Relaxed structures from a DFT study of N at the asymmetric 104° grain boundary (2 -3 5)/(-1 0 -1) in MnP-type NiSi

They can include metastable forms and reference structures, such as a clean host or a free molecule. Learned potentials proposed many of the starting structures, and made any amorphous part.

A form of the boundary (N8Ni160Si160), relaxed in r2SCAN:
328
Lattice="8.2657 0 -0.0033 -1.4951 15.2944 -0.0029 -1.8597 7.3165 30.771" pbc="T T T"
Si 2.787 13.98 0.063
Si 3.799 9.49 0.31
Ni 2.866 11.61 0.399
Ni 6.954 11.551 0.384
Si -0.262 15.276 0.496
Ni 0.71 13.192 0.658
Ni 4.879 13.275 0.7
Si 1.877 3.704 0.788
Si 0.906 8.2 0.795
Ni 0.957 5.824 0.896
Ni 5.046 5.78 0.878
Si 0.815 10.823 0.888
Si 7.323 2.378 1.323
Ni 7.121 7.417 1.277
Ni 3.029 7.478 1.27
Si 7.154 5.018 1.386
Si 6.218 9.547 1.393
Ni 1.772 15.258 1.715
Ni 5.95 15.328 1.729
Ni 5.249 1.633 1.89
Ni 1.208 1.702 1.91
Si 4.312 3.737 1.865
Si -1.325 13.24 1.922
Si 4.106 11.958 2.434
Si 3.894 14.594 2.447
Si 5.1 7.44 2.465
Ni 0.014 9.503 2.586
Ni 4.205 9.559 2.602
Si 2.184 6.196 2.943
Ni 2.056 11.152 2.917
Si 1.126 13.249 2.915
Ni 2.28 3.82 3.042
Ni 6.225 11.218 2.96
Ni 6.359 3.663 3.077
Si 2.167 8.814 3.121
Si 3.216 1.673 3.155
Ni 0.123 5.426 3.363
Ni 4.297 5.422 3.391
Si 0.246 3.095 3.497
Si -0.76 7.536 3.581
Si -1.099 15.558 3.63
Si 0.034 11.146 4.143
Si 5.537 1.656 4.158
Ni -0.89 13.247 4.236
Ni 3.151 13.247 4.203
Ni 1.054 14.935 4.349
Ni 5.153 14.886 4.478
Si 6.348 5.372 4.556
Ni 1.323 7.493 4.739
Ni 5.502 7.511 4.736
Si 5.459 9.859 4.675
Si 5.257 12.503 4.742
Ni 7.605 1.881 5.062
Si 3.421 4.08 5.07
Si 3.414 6.704 5.18
Ni -0.699 9.133 5.236
Si 2.448 11.15 5.216
Ni 3.401 9.032 5.28
Ni 3.544 1.757 5.436
Ni 1.327 3.408 5.645
Ni 5.555 3.443 5.578
Si -0.047 16.482 5.604
Si 0.392 5.481 5.666
Si 2.732 14.749 5.939
Ni 4.531 11.01 6.398
Ni 0.353 11.255 6.398
Si 0.287 13.773 6.417
Si 1.39 9.172 6.49
Ni 4.18 16.345 6.479
Ni 6.554 12.682 6.656
Si 5.892 14.874 6.666
Si 7.517 3.258 6.821
Ni 2.419 5.369 6.785
Ni 6.656 5.477 6.81
Si 6.788 7.787 6.908
Ni 2.714 12.509 6.921
N -0.6 15.421 6.894
Ni 4.649 7.082 7.086
Si 6.585 10.324 7.141
Si 4.563 4.75 7.191
Ni 0.696 7.129 7.161
N 1.782 14.131 7.36
Si 3.657 1.904 7.73
Si 4.019 9.212 7.841
Si 1.423 3.629 8.079
Si 4.796 12.545 8.059
Ni 5.675 2.93 8.178
Si 2.85 6.85 8.408
Si 1.197 11.074 8.519
Si -0.586 15.97 8.56
Si 4.777 16.078 8.643
Ni 6.141 14.136 8.842
Ni 3.439 3.784 8.856
Ni 6.067 8.715 8.916
Ni 1.947 8.904 8.894
Ni 3.344 11.178 8.933
Ni -0.886 11.708 8.901
Ni -0.318 2.544 9.044
Si 7.063 4.758 9.018
N 1.189 16.074 8.976
Si -0.098 7.823 9.1
Si 2.035 14.464 9.097
Ni 0.916 5.665 9.17
Ni 4.954 5.735 9.256
N 3.606 15.115 9.548
Ni 1.281 12.692 10.327
Ni 0.039 9.7 10.373
Ni 5.304 12.412 10.376
Ni 5.64 3.633 10.532
Ni 4.125 9.52 10.464
Si 6.219 10.413 10.545
Si -0.809 13.469 10.53
Ni -1.523 15.805 10.526
Ni 1.524 3.616 10.568
Ni 7.019 6.54 10.562
Ni 2.836 6.755 10.636
Si 4.998 7.488 10.722
Si 0.702 16.767 10.658
Si 4.718 14.612 10.833
Si 3.603 4.614 10.876
Si 3.265 11.719 11.128
Si 2.009 8.829 11.228
Si -2.162 17.932 11.321
Si 0.784 5.732 11.393
Si 2.096 14.06 11.914
Si 3.542 17.259 11.929
Si -0.338 8.034 12.027
Si 0.955 11.069 11.982
Si 6.591 4.936 12.11
Si 6.231 12.228 12.491
Si -0.591 15.31 12.527
Si 5.041 9.25 12.606
Ni 4.198 13.291 12.633
Ni 5.464 16.113 12.645
Si 2.402 3.152 12.678
Ni 0.088 13.111 12.705
Ni 1.591 16.205 12.654
Si 3.761 6.288 12.754
Ni -1.103 10.129 12.756
Ni 2.968 10.152 12.836
Ni 0.329 4.04 12.888
Ni 4.502 4.099 12.898
Ni 5.894 7.119 12.877
Ni 1.688 7.21 12.9
Ni 6.365 14.032 14.085
Ni -0.487 17.103 14.094
Ni 5.097 11.023 14.183
Ni 2.189 14.064 14.164
Ni 3.59 17.171 14.192
Ni 2.448 4.986 14.254
Ni 6.522 4.979 14.35
Ni -0.36 8.049 14.314
Ni 3.837 8.051 14.275
Ni 0.915 11.048 14.26
Si 3.04 11.945 14.342
Si 4.307 14.978 14.342
Si 5.706 18.029 14.299
Si 0.383 5.87 14.448
Si 1.759 8.932 14.494
Si 0.118 13.169 14.948
Si 1.524 16.212 14.949
Si -1.126 10.163 15.035
Si 4.455 4.051 15.13
Si 5.853 7.137 15.136
Si -0.955 15.467 15.636
Si 0.443 18.552 15.642
Si 6.025 12.441 15.737
Si 3.375 6.392 15.823
Si 4.781 9.434 15.824
Si 3.139 13.672 16.278
Si 4.515 16.734 16.324
Si 0.592 7.626 16.43
Si 1.858 10.659 16.43
Ni -1.624 17.625 16.422
Si -0.808 4.575 16.473
Ni 3.984 11.556 16.512
Ni 1.061 14.552 16.497
Ni 5.258 14.554 16.458
Ni 2.451 17.618 16.518
Ni 1.309 5.433 16.58
Ni 2.71 8.54 16.608
Ni -0.198 11.581 16.589
Ni 5.385 5.501 16.678
Ni 6.8 8.571 16.684
Ni 1.931 12.452 17.936
Ni 3.211 15.393 17.872
Ni -0.995 15.485 17.895
Ni 0.396 18.505 17.874
Ni 4.569 18.564 17.884
Ni 6.001 12.475 18.016
Si 1.137 16.315 18.018
Ni 3.308 6.399 18.118
Ni -0.565 6.491 18.127
Ni 0.701 9.313 18.138
Ni 4.811 9.493 18.067
Si 2.497 19.452 18.094
Si 5.49 7.294 18.245
Si -0.142 13.354 18.166
Si -1.333 10.376 18.281
Si 5.237 14.57 18.745
Si -1.693 17.668 18.662
Si 1.356 5.345 18.843
Si 3.944 11.535 18.79
Si 2.802 8.544 18.858
Si 4.114 16.872 19.378
Si 7.061 4.671 19.451
Si 2.889 13.775 19.544
Si 1.634 10.885 19.644
Si 0.181 7.992 19.939
Si 1.296 17.99 19.896
Si -0.099 15.115 20.05
Si 4.197 5.837 20.114
Ni 2.062 15.849 20.136
Ni 6.422 6.799 20.246
Si 5.708 9.135 20.242
Si -1.32 12.191 20.227
Ni -2.12 16.064 20.21
Ni -0.741 18.971 20.24
Ni 3.375 18.987 20.204
Ni 0.774 13.084 20.308
Ni 3.617 9.911 20.445
Ni -0.405 10.192 20.396
Ni 4.859 12.904 20.399
N 1.293 7.489 21.223
Ni -0.055 16.869 21.516
Ni 3.982 16.939 21.602
Si 2.864 8.139 21.675
Si 4.997 14.781 21.672
Ni 5.217 20.06 21.728
N 3.709 6.53 21.796
Ni 1.555 11.426 21.839
Si -2.165 17.846 21.754
Ni -1.243 8.468 21.93
Ni 5.785 10.896 21.871
Ni 2.951 13.7 21.877
Ni -1.168 13.889 21.856
Ni 1.46 18.82 21.916
Si 0.121 6.526 22.129
Si 5.485 6.634 22.212
Si 3.702 11.53 22.253
Si 2.048 15.754 22.364
Ni -0.776 19.674 22.594
Si 0.102 10.059 22.713
Si 3.476 18.975 22.693
Si 0.88 13.392 22.931
Si 1.242 20.7 23.042
N 3.117 8.473 23.412
Si -1.686 12.28 23.631
Ni 4.202 15.474 23.611
Si 0.336 17.853 23.581
Ni 0.249 15.522 23.686
N 5.499 7.183 23.878
Ni 2.185 10.095 23.851
Si -1.889 14.817 23.864
Ni -1.757 17.127 23.962
Ni 2.48 17.235 23.987
Si -2.619 19.346 23.95
Si -0.993 7.73 24.106
Ni -1.655 9.922 24.116
Ni 0.719 6.259 24.293
Si 3.509 13.432 24.282
Si 4.611 8.831 24.355
Ni 4.546 11.349 24.374
Ni 0.368 11.594 24.373
Si 2.167 7.855 24.833
Si 4.507 17.123 25.106
Ni 3.571 19.196 25.127
Si 4.946 6.122 25.167
Ni -0.657 19.16 25.194
Ni 1.354 20.847 25.336
Ni 5.598 13.471 25.536
Ni 1.498 13.571 25.492
Si 2.451 11.454 25.556
Si 1.485 15.9 25.592
Si 1.477 18.523 25.701
Ni -2.706 20.722 25.71
Si -0.358 10.101 26.03
Ni -0.604 15.093 26.036
Ni 3.576 15.111 26.033
Si -0.561 12.744 26.097
Si -1.449 17.232 26.215
Ni -0.254 7.718 26.294
Ni 3.845 7.669 26.423
Ni 5.788 9.357 26.536
Ni 1.748 9.357 26.569
Si 4.864 11.458 26.629
Si -0.638 20.948 26.614
Si 5.998 7.046 27.142
Si 5.659 15.068 27.191
Si 4.653 19.509 27.275
Ni 0.602 17.182 27.381
Ni 4.775 17.178 27.409
Si 1.683 20.931 27.617
Si 2.732 13.79 27.651
Ni 2.618 18.783 27.73
Ni -1.46 18.941 27.695
Ni -1.326 11.386 27.812
Si 2.715 16.407 27.829
Si 3.773 9.355 27.857
Ni 2.843 11.452 27.855
Ni 0.694 13.045 28.17
Ni 4.885 13.1 28.186
Si 1.004 8.01 28.325
Si 0.793 10.646 28.338
Si -0.202 15.164 28.307
Si 6.224 9.363 28.85
Si 0.587 18.867 28.907
Ni 3.691 20.902 28.862
Ni -0.35 20.97 28.882
Ni -1.051 7.276 29.043
Ni 3.126 7.346 29.057
Si -1.319 13.056 29.379
Si -2.255 17.586 29.386
Si -2.424 20.226 29.449
Ni 1.869 15.126 29.502
Ni -2.223 15.187 29.495
Si 4.084 11.781 29.884
Ni -0.147 16.823 29.894
Ni 3.942 16.78 29.876
Si 3.992 14.403 29.977
Si 3.022 18.9 29.984
Ni 0.02 9.329 30.072
Ni 4.189 9.412 30.114
Si 5.161 7.327 30.276
Ni 2.033 10.994 30.373
Ni -2.056 11.053 30.388
Si 1.099 13.114 30.462
Si 2.112 8.624 30.709

A form of the boundary (N8Ni160Si160), relaxed in r2SCAN:
328
Lattice="8.2657 0 0.0016 -1.4951 15.2944 0.0035 -1.6001 7.4959 30.9142" pbc="T T T"
Si 4.04 1.355 0.007
Si 3.789 9.475 0.281
Ni 6.91 11.538 0.299
Ni 2.842 11.577 0.327
Si -0.284 15.298 0.525
Ni 0.666 13.195 0.573
Ni 4.875 13.251 0.563
Si 0.907 8.213 0.81
Si 1.903 3.728 0.926
Ni 0.967 5.841 0.93
Ni 5.059 5.792 0.889
Si 0.78 10.832 0.874
Ni 7.119 7.431 1.272
Ni 3.025 7.48 1.304
Si 7.363 2.421 1.417
Si 7.173 5.063 1.417
Si 6.21 9.542 1.359
Ni 1.769 15.241 1.706
Ni 5.955 15.336 1.739
Si 6.898 13.219 1.812
Ni 5.323 1.638 1.943
Si 4.331 3.756 1.924
Ni 1.177 1.697 2.022
Si 3.905 14.555 2.229
Si 4.102 11.893 2.293
Si 5.117 7.449 2.481
Ni 0.001 9.502 2.594
Ni 4.184 9.545 2.58
Si 1.024 13.232 2.842
Ni 2.026 11.147 2.912
Ni 6.196 11.183 2.923
Si 2.173 6.162 2.98
Si 3.269 1.692 3.061
Ni 6.384 3.726 3.095
Ni 2.29 3.766 3.182
Si 2.143 8.808 3.151
Ni 0.127 5.37 3.449
Ni 4.312 5.46 3.413
Si -0.748 7.519 3.598
Si 0.208 2.994 3.782
Si -1.098 15.66 3.766
Ni 3.102 13.211 3.92
Si -0.006 11.181 4.144
Ni -0.985 13.283 4.076
Si 5.805 1.763 4.235
Ni 5.133 14.849 4.27
Ni 0.992 14.957 4.341
Si 6.325 5.382 4.6
Si 5.209 12.489 4.644
Si 5.402 9.899 4.68
Ni 1.309 7.491 4.792
Ni 5.514 7.537 4.771
Si 3.04 15.049 5.146
Ni 3.708 1.896 5.21
Si 3.52 4.174 5.172
Si 3.431 6.768 5.179
Ni -0.748 9.168 5.241
Si 2.415 11.264 5.248
Ni 3.359 9.108 5.288
Ni 7.791 1.643 5.568
Ni 1.418 3.421 5.744
Si 0.387 5.479 5.734
Ni 5.622 3.44 5.756
Si 0.371 13.518 6.032
Si 0.248 16.477 6.005
Ni 4.436 11.148 6.421
Ni 0.319 11.229 6.434
Si 1.384 9.166 6.535
Ni 6.497 12.792 6.573
Si 5.124 14.612 6.585
Ni 2.465 5.47 6.779
Ni 6.56 5.519 6.83
N 3.356 14.771 6.862
Si 7.664 3.473 6.97
Si 6.749 7.813 6.965
Ni 2.415 12.806 6.962
Ni 4.601 7.102 7.116
Si 6.503 10.351 7.054
Ni 0.661 7.143 7.222
N 5.896 15.921 7.334
Si 2.632 16.375 7.301
Si 4.489 4.55 7.486
N 0.901 16.24 7.605
Si 4.029 9.321 7.89
Si 5.058 12.47 8.221
Si 1.913 3.778 8.258
Ni 0.32 13.246 8.291
Si 2.845 6.901 8.456
Si 1.11 10.999 8.564
Si 5.298 16.781 8.699
N 3.531 16.881 8.673
Ni 6.267 14.385 8.791
Ni 6.107 8.912 8.95
Ni -1.106 11.45 8.935
Si 0.323 15.345 8.945
Si 7.096 5.099 8.99
Ni 2.024 8.973 8.988
Ni 3.269 11.51 9.046
Si 2.379 13.727 9.15
Ni -0.154 3.169 9.178
Si -0.07 7.935 9.15
Ni 3.921 3.112 9.255
Ni 0.989 5.737 9.282
Ni 5.021 5.847 9.275
Ni 2.813 15.752 10.234
Ni -1.305 16.072 10.435
Ni 4.125 9.607 10.5
Ni 0.114 9.783 10.492
Ni 1.225 12.352 10.494
Ni 5.393 12.621 10.46
Si -0.753 13.458 10.483
Ni 1.748 3.76 10.626
Ni 5.929 3.875 10.641
Ni 7.11 6.675 10.671
Ni 2.951 6.817 10.69
Si 6.211 10.488 10.73
Si 0.858 16.915 10.7
Si 3.81 4.7 10.842
Si 5.086 7.601 10.767
Si 4.915 14.931 10.869
Si 2.086 8.867 11.334
Si 3.374 11.743 11.302
Si -0.42 2.839 11.406
Si 0.917 5.836 11.485
Si 2.32 14.106 11.79
Si 3.782 17.316 11.852
Si -0.218 8.128 12.164
Si 0.982 11.013 12.217
Si 6.783 5.098 12.263
Si -0.424 15.476 12.523
Si 6.396 12.332 12.592
Si 2.578 3.255 12.746
Si 5.069 9.322 12.702
Ni 0.247 13.294 12.668
Ni 4.364 13.354 12.684
Ni 1.743 16.314 12.701
Ni 5.745 16.307 12.722
Si 3.888 6.356 12.812
Ni 4.67 4.186 12.93
Ni -1.082 10.16 12.895
Ni 0.522 4.188 13.028
Ni 1.812 7.273 13.015
Ni 5.998 7.253 12.969
Ni 3.035 10.183 12.982
Ni -1.719 14.156 14.096
Ni 2.37 14.199 14.11
Ni -0.34 17.245 14.174
Ni 3.739 17.258 14.16
Ni 5.209 11.092 14.281
Si 4.488 15.093 14.302
Si 5.849 18.145 14.343
Ni 2.593 5.091 14.353
Ni 3.927 8.109 14.393
Ni 1.039 11.106 14.413
Si 3.16 12.056 14.366
Ni 6.677 5.093 14.46
Ni -0.26 8.116 14.46
Si 0.538 5.972 14.615
Si 1.864 8.975 14.665
Si 0.315 13.292 14.942
Si 1.672 16.334 14.961
Si 4.593 4.144 15.17
Si 5.944 7.227 15.245
Si -1.027 10.234 15.169
Si 6.203 12.564 15.744
Si -0.767 15.571 15.667
Si 0.583 18.654 15.743
Si 3.505 6.464 15.952
Si 4.861 9.506 15.97
Si 3.313 13.823 16.248
Si 4.638 16.826 16.297
Si 2.016 10.742 16.547
Ni 4.138 11.692 16.5
Ni 1.249 14.689 16.519
Ni 5.437 14.682 16.453
Ni -1.5 17.705 16.453
Si -0.672 4.653 16.57
Si 0.688 7.705 16.61
Ni -0.032 11.706 16.631
Ni 2.584 17.707 16.559
Ni 5.517 5.553 16.738
Ni 1.437 5.54 16.752
Ni 2.806 8.599 16.803
Ni 6.895 8.642 16.817
Ni 2.142 12.615 17.931
Ni -0.822 15.545 17.944
Ni 3.365 15.525 17.898
Ni 4.655 18.61 17.885
Ni 6.259 12.638 18.018
Ni 0.506 18.612 17.983
Si 1.288 16.442 18.101
Ni -0.569 6.491 18.191
Ni 3.433 6.484 18.212
Ni 0.813 9.444 18.228
Ni 4.929 9.504 18.245
Si 0.107 13.476 18.21
Si 2.599 19.543 18.167
Si -1.22 10.465 18.321
Si 5.601 7.321 18.39
Si 4.195 11.785 18.695
Si 5.395 14.67 18.749
Si -1.607 17.7 18.65
Si 1.394 5.482 19.061
Si 2.857 8.692 19.123
Si 4.26 16.962 19.427
Si 5.596 19.959 19.507
Si 1.803 11.055 19.611
Si 3.09 13.931 19.579
Si 0.261 7.867 20.044
Si 0.09 15.197 20.146
Si 1.366 18.098 20.071
Si 4.318 5.882 20.213
Si -1.035 12.31 20.182
Ni 2.225 15.981 20.223
Ni -1.934 16.123 20.242
Ni -0.752 18.923 20.272
Ni 3.429 19.038 20.287
Si 5.929 9.34 20.429
Ni 3.951 10.445 20.419
Ni 5.062 13.015 20.42
Ni 1.051 13.191 20.413
Ni 6.482 6.726 20.477
Ni -0.217 10.177 20.453
Ni 2.363 7.046 20.679
Ni 0.155 16.951 21.638
Ni 4.187 17.061 21.63
Ni 5.331 19.629 21.735
Ni 1.256 19.686 21.658
Si 2.797 9.071 21.763
Si 5.246 14.863 21.762
Ni 1.908 11.288 21.866
Ni 3.152 13.825 21.924
Si -1.92 17.699 21.923
Si 4.854 7.453 21.968
Ni 6.282 11.348 21.978
Ni -0.931 13.886 21.963
Ni -1.091 8.413 22.122
N 1.645 5.917 22.24
Si -0.121 6.017 22.213
Si 4.066 11.799 22.348
Si 2.331 15.897 22.457
Ni 4.857 9.552 22.621
Si 0.119 10.328 22.692
Si 3.264 19.02 22.654
Si 1.147 13.477 23.023
N 4.275 6.557 23.307
Si 0.687 18.248 23.427
Si 2.545 6.423 23.611
N -0.72 6.877 23.579
Ni 4.516 15.655 23.69
Ni 0.576 15.696 23.797
Si -1.326 12.447 23.858
Si -1.573 14.985 23.948
Si -2.488 19.325 23.943
Ni 2.761 9.992 23.951
N 1.821 8.027 24.051
Ni -1.384 17.279 24.083
Ni 2.711 17.328 24.134
Si 0.053 8.186 24.328
Ni -1.321 10.006 24.34
Si 3.793 13.632 24.378
Ni 0.74 11.65 24.491
Ni 4.857 11.569 24.479
Si 4.928 6.321 24.908
Si 4.805 9.28 24.88
Si 4.789 17.319 25.178
Ni -0.446 19.358 25.156
Ni 3.758 19.377 25.168
Ni -2.615 21.155 25.345
Ni 1.817 13.69 25.625
Si 2.761 11.534 25.665
Ni 5.924 13.63 25.671
Si 1.745 16.03 25.734
Si 1.656 18.624 25.741
Ni 1.468 20.902 25.702
Si 2.136 7.749 25.766
Ni -0.337 15.261 26.141
Ni 3.868 15.307 26.121
Si -0.225 12.898 26.233
Si -0.032 10.309 26.269
Si -1.148 17.416 26.313
Ni 4.185 7.841 26.572
Ni 0.043 7.949 26.643
Si -0.629 21.035 26.677
Ni 6.161 9.515 26.837
Si 5.182 11.617 26.769
Ni 2.075 9.587 26.993
Si 6.274 7.138 27.146
Si 4.968 19.804 27.13
Si 5.925 15.279 27.315
Ni 0.864 17.338 27.499
Ni 5.05 17.428 27.464
Ni 2.886 19.032 27.731
Si 3.033 13.99 27.762
Ni -1.207 19.072 27.818
Si 3.004 16.636 27.932
Si 1.907 21.106 27.851
Ni -1.02 11.615 27.99
Ni 3.151 11.651 28
Si 4.152 9.566 28.071
Ni 0.992 13.253 28.333
Ni 5.175 13.296 28.319
Si 0.06 15.349 28.432
Si 1.074 10.905 28.619
Si 1.271 8.243 28.684
Ni 4 21.101 28.89
Si 0.845 19.042 28.989
Ni -0.147 21.16 28.97
Si -1.721 9.579 29.101
Ni -0.779 7.462 29.174
Ni 3.408 7.557 29.207
Si -1.997 17.735 29.496
Si -2.187 20.377 29.496
Si -1.034 13.256 29.553
Ni 2.151 15.318 29.609
Ni -1.943 15.367 29.641
Si 4.397 11.966 30.039
Ni 0.117 17.006 30.023
Ni 4.209 16.957 29.983
Si 3.274 19.07 29.987
Si 4.269 14.585 30.103
Ni 0.301 9.547 30.35
Ni 4.511 9.603 30.339
Si 5.46 7.5 30.387
Ni 2.334 11.221 30.585
Ni -1.734 11.26 30.613
Si 1.388 13.323 30.631
Si 1.137 21.443 30.905

The guest in the perfect crystal (NNi72Si72), relaxed in r2SCAN:
145
Lattice="12.5625 0 0 3.4663 12.0748 0 0.1865 -5.8063 11.2966" pbc="T T T"
Si 12.658 1.274 0.349
Si 2.764 3.293 0.362
Si 5.439 5.3 0.379
Si 8.099 7.304 0.36
Si 10.764 9.303 0.351
Si 13.451 11.318 0.403
Si 5.455 -0.278 1
Si 8.124 1.724 1.001
Si 10.781 3.733 0.982
Si 13.441 5.729 0.961
Si 3.567 7.772 0.997
Si 6.266 9.793 0.965
Ni 13.066 3.483 1.132
Ni 3.179 5.504 1.147
Ni 5.855 7.522 1.145
Ni 8.528 9.528 1.137
Ni 1.449 -0.473 1.185
Ni 7.741 -0.548 1.163
Ni 4.103 1.529 1.208
Ni 10.408 1.465 1.156
Ni 6.768 3.533 1.213
Ni 9.424 5.531 1.199
Ni 12.068 7.525 1.183
Ni 14.778 9.558 1.254
Ni 14.333 7.224 2.529
Ni 4.58 9.341 2.529
Ni 3.73 -0.754 2.561
Ni 6.402 1.247 2.577
Ni 12.649 1.335 2.602
Ni 9.061 3.247 2.576
Ni 2.754 3.305 2.625
Ni 5.408 5.331 2.644
Ni 11.714 5.258 2.559
Ni 8.082 7.321 2.624
Ni 10.71 9.335 2.601
Si 12.305 -0.922 2.749
Ni 10.008 -0.784 2.688
Si 12.973 9.043 2.747
Si 2.376 1.046 2.775
Si 5.044 3.053 2.785
Si 7.698 5.051 2.786
Si 10.356 7.056 2.775
Si 7.726 -0.535 3.423
Si 10.402 1.48 3.42
Si 13.058 3.517 3.399
Si 3.136 5.498 3.417
Si 5.869 7.56 3.417
Si 8.5 9.55 3.401
Si 3.406 7.978 3.886
Si 2.597 -1.985 4.142
Si 5.232 0.021 4.13
Si 7.913 2.003 4.14
Si 10.557 4.029 4.133
Si 13.208 6.005 4.144
Si 13.292 0.582 4.731
Si 11.257 8.512 4.729
Si 10.635 -1.615 4.818
Si 3.374 2.493 4.761
Si 6.023 4.514 4.766
Si 8.693 6.501 4.759
Ni 0.467 -1.57 4.883
Ni 3.009 0.239 4.918
Ni 5.658 2.236 4.916
Ni 8.312 4.234 4.918
Ni 10.96 6.226 4.918
Ni 13.398 8.169 4.881
Ni 6.525 -1.744 4.977
Ni 9.252 0.223 4.969
Ni 11.896 2.3 4.979
Ni 14.562 4.269 4.981
Ni 4.648 6.335 4.97
Ni 7.364 8.313 4.981
N 15.193 9.009 5.009
Ni 8.846 -2.058 6.343
Ni 11.55 -0.02 6.344
Ni 1.647 2.012 6.35
Ni 4.308 4.012 6.343
Ni 6.978 6.021 6.343
Ni 9.634 8.026 6.349
Ni 2.563 -1.987 6.421
Ni 5.228 0.032 6.398
Ni 7.887 2.031 6.396
Ni 10.55 4.035 6.402
Ni 13.226 6.039 6.424
Si 7.512 -0.238 6.546
Si 10.171 1.767 6.546
Ni 15.927 8.039 6.513
Si 4.833 -2.236 6.57
Si 12.838 3.791 6.575
Si 2.942 5.789 6.575
Si 5.643 7.826 6.568
Si 12.92 -1.738 7.21
Si 2.979 0.241 7.178
Si 5.642 2.245 7.18
Si 8.31 4.248 7.182
Si 10.972 6.257 7.178
Si 13.589 8.227 7.208
Si 7.679 -3.284 7.91
Si 10.377 -1.279 7.863
Si 13.051 0.773 7.904
Si 3.154 2.773 7.913
Si 5.818 4.784 7.9
Si 8.491 6.787 7.909
Si 3.176 -2.804 8.543
Si 5.842 -0.797 8.524
Si 8.499 1.211 8.523
Si 11.18 3.216 8.532
Si 13.848 5.228 8.548
Si 3.967 7.235 8.561
Ni 5.456 -3.067 8.692
Ni 11.69 -3.022 8.724
Ni 8.128 -1.065 8.668
Ni 10.789 0.943 8.663
Ni 4.483 1.005 8.741
Ni 7.147 3.017 8.741
Ni 13.468 2.968 8.703
Ni 3.572 4.975 8.703
Ni 9.827 5.021 8.743
Ni 6.256 6.999 8.686
Ni 1.845 -0.983 8.765
Ni 12.46 7.006 8.771
Ni 1.446 -3.291 10.097
Ni 4.124 -1.27 10.112
Ni 10.354 -1.265 10.135
Ni 6.772 0.726 10.101
Ni 9.443 2.733 10.09
Ni 12.126 4.739 10.124
Ni 14.788 6.746 10.12
Ni 7.687 -3.266 10.17
Ni 13.025 0.771 10.158
Ni 3.14 2.791 10.176
Ni 5.811 4.801 10.156
Ni 8.487 6.809 10.168
Si 9.971 -3.528 10.309
Si 12.641 -1.501 10.294
Si 2.758 0.529 10.326
Si 5.423 2.532 10.315
Si 8.098 4.542 10.309
Si 10.764 6.539 10.336
Si 2.785 -5.048 10.939
Si 5.445 -3.039 10.95
Si 8.107 -1.043 10.931
Si 10.761 0.952 10.918
Si 13.454 2.978 10.97
Si 3.564 4.992 10.972
